Relaxed structures: In0.25Ga0.75N/In0.0625Al0.3125Ga0.625N on GaN(10−10)

Each layer is strained to the substrate's lattice, and an alloy is one quasirandom cell.

A superlattice of the two layers (Al10Ga44In10N64), relaxed in r2SCAN:
128
Lattice="10.362 0 0 0 6.364 0 0 0 22.5593" pbc="T T T"
N 5.834 1.5 0.828
N 5.831 4.86 0.797
Ga 3.896 1.6 0.933
N 0.621 1.705 0.884
N 0.616 4.654 0.885
Ga 3.9 4.76 0.948
Ga 9.06 1.609 0.968
Ga 9.059 4.748 0.962
N 3.332 0.001 1.797
Ga 6.517 6.345 1.829
Ga 1.292 3.181 1.925
In 6.451 3.195 1.912
In 1.237 6.36 1.92
N 8.49 6.36 1.944
N 3.268 3.179 1.954
N 8.559 3.179 1.998
N 6.001 6.26 3.698
N 0.712 3.187 3.822
In 3.893 6.344 3.809
Ga 3.791 3.197 3.867
Ga 9.141 3.189 3.856
N 5.707 3.293 3.862
Ga 9.061 6.345 3.858
N 0.637 6.352 3.941
Ga 1.254 1.591 4.832
In 6.498 1.61 4.809
N 8.603 1.6 4.84
N 8.449 4.749 4.833
Ga 1.257 4.767 4.846
Ga 6.502 4.756 4.793
N 3.194 1.66 4.866
N 3.172 4.701 4.894
N 5.833 4.695 6.627
N 0.649 1.502 6.664
Ga 3.842 1.606 6.689
Ga 9.101 1.574 6.73
Ga 3.886 4.766 6.684
Ga 9.055 4.786 6.71
N 0.606 4.869 6.658
N 5.76 1.683 6.759
N 3.313 3.192 7.578
N 3.261 0.005 7.674
In 1.231 3.195 7.745
Ga 6.51 3.184 7.668
N 8.482 3.181 7.707
Ga 1.293 6.362 7.674
N 8.549 6.362 7.731
In 6.438 6.363 7.765
N 6.005 3.107 9.546
N 0.693 0.02 9.565
Ga 3.774 0.03 9.585
Ga 9.129 0.014 9.597
In 3.894 3.142 9.575
Ga 9.046 3.164 9.632
N 5.696 0.098 9.727
N 0.617 3.156 9.77
N 3.114 4.856 10.483
Ga 1.252 1.556 10.645
Ga 6.485 1.586 10.633
N 8.433 1.563 10.577
Ga 1.192 4.802 10.614
N 8.651 4.795 10.632
N 3.178 1.501 10.684
In 6.543 4.798 10.668
Ga 9.05 1.577 12.447
N 0.627 1.535 12.491
Ga 3.868 1.562 12.5
N 5.858 1.561 12.516
N 0.639 4.826 12.513
In 3.83 4.804 12.452
Al 9.098 4.791 12.48
N 5.932 4.81 12.681
Al 1.242 0.017 13.429
N 3.182 3.087 13.445
Ga 1.241 3.161 13.396
N 8.467 3.214 13.352
N 8.399 6.335 13.368
Al 6.505 0.024 13.474
N 3.114 0.099 13.492
Ga 6.509 3.162 13.472
Ga 3.89 0.014 15.248
N 0.62 3.192 15.239
Ga 3.885 3.172 15.239
Ga 9.039 3.188 15.237
N 0.623 6.356 15.212
Ga 9.034 6.36 15.235
N 5.888 0.024 15.282
N 5.868 3.166 15.324
Ga 1.24 1.589 16.15
N 3.179 1.593 16.075
Al 6.514 1.594 16.179
N 8.414 1.592 16.187
Ga 1.287 4.777 16.152
N 3.257 4.775 16.167
Al 6.448 4.776 16.172
N 8.349 4.775 16.15
N 0.608 1.627 18.012
In 3.899 1.597 18.034
N 6.019 1.63 17.986
Al 9.048 1.602 17.991
N 0.641 4.74 17.99
N 5.865 4.733 17.984
Ga 3.878 4.764 18.023
Ga 9.052 4.766 17.98
N 8.479 0.03 18.897
Al 1.237 3.195 18.9
Al 6.517 3.192 18.909
N 8.408 3.156 18.891
Ga 1.235 6.352 18.924
Ga 6.523 6.352 18.903
N 3.118 3.286 18.994
N 3.18 6.258 19.007
N 5.87 0 20.739
N 0.627 3.182 20.673
N 5.886 3.181 20.715
Ga 9.038 3.178 20.748
Ga 9.043 0.002 20.775
Ga 3.896 3.202 20.759
Ga 3.891 6.34 20.796
N 0.63 6.362 20.777
Ga 1.286 1.621 21.635
Al 6.459 1.582 21.62
Ga 1.284 4.739 21.64
Al 6.463 4.779 21.609
N 3.246 1.606 21.659
N 8.357 1.596 21.691
N 3.236 4.753 21.703
N 8.361 4.765 21.681
